Relaxed crystal structures

NaBaRh (Cmcm), relaxed in r2SCAN+rVV10:
{"group": "Cmcm", "cell": {"a": 4.638, "b": 19.234, "c": 4.533}, "sites": [["Ba", "4c", 0, 0.4158, 0.25], ["Na", "4c", 0, 0.1955, 0.25], ["Rh", "4c", 0, 0.023, 0.25]]}

Na4Ba3Pd3 (Cmmm), relaxed in r2SCAN+rVV10:
{"group": "Cmmm", "cell": {"a": 4.548, "b": 23.947, "c": 12.96}, "sites": [["Ba", "4i", 0, 0.1812, 0], ["Ba", "8n", 0, 0.181, 0.3324], ["Pd", "4j", 0, 0.2846, 0.5], ["Pd", "8n", 0, 0.2859, 0.165], ["Na", "4j", 0, 0.4179, 0.5], ["Na", "8n", 0, 0.4232, 0.1618], ["Na", "4k", 0, 0, 0.3417]]}

NaBaPd (Cmcm), no spin, relaxed in r2SCAN+rVV10:
{"group": "Cmcm", "cell": {"a": 4.293, "b": 20.074, "c": 4.615}, "sites": [["Ba", "4c", 0, 0.4179, 0.25], ["Na", "4c", 0, 0.1993, 0.25], ["Pd", "4c", 0, 0.0414, 0.25]]}

LiBaRh (R-3m), relaxed in r2SCAN:
{"group": "R-3m", "cell": {"a": 4.362, "c": 37.437}, "sites": [["Ba", "6c", 0, 0, 0.0565], ["Li", "6c", 0, 0, 0.1893], ["Rh", "6c", 0, 0, 0.3333]]}

Ba2NCl (R-3m), relaxed in r2SCAN:
{"group": "R-3m", "cell": {"a": 4.103, "c": 22.874}, "sites": [["Ba", "6c", 0, 0, 0.269], ["N", "3a", 0, 0, 0], ["Cl", "3b", 0, 0, 0.5]]}

NaBa2NCl2 (P-3m1), relaxed in r2SCAN+rVV10:
{"group": "P-3m1", "cell": {"a": 4.049, "c": 10.756}, "sites": [["N", "1a", 0, 0, 0], ["Ba", "2d", "1/3", "2/3", 0.1376], ["Cl", "2d", "1/3", "2/3", 0.6445], ["Na", "1b", 0, 0, 0.5]]}

LiBa2NCl2 (R3m), relaxed in r2SCAN:
{"group": "R3m", "cell": {"a": 4.058, "c": 32.864}, "sites": [["N", "3a", 0, 0, 0], ["Ba", "3a", 0, 0, 0.3756], ["Ba", "3a", 0, 0, 0.6185], ["Cl", "3a", 0, 0, 0.7875], ["Cl", "3a", 0, 0, 0.219], ["Li", "3a", 0, 0, 0.1506]]}

NaBa2NCl2 (P63/mmc), relaxed in r2SCAN+rVV10:
{"group": "P6_3/mmc", "cell": {"a": 4.018, "c": 22.205}, "sites": [["N", "2a", 0, 0, 0], ["Na", "2b", 0, 0, 0.25], ["Ba", "4f", "1/3", "2/3", 0.067], ["Cl", "4f", "1/3", "2/3", 0.6732]]}

NaBa2NCl2 (P-3m1), relaxed in PBEsol:
{"group": "P-3m1", "cell": {"a": 4.032, "c": 10.747}, "sites": [["N", "1a", 0, 0, 0], ["Ba", "2d", "1/3", "2/3", 0.1366], ["Cl", "2d", "1/3", "2/3", 0.6473], ["Na", "1b", 0, 0, 0.5]]}
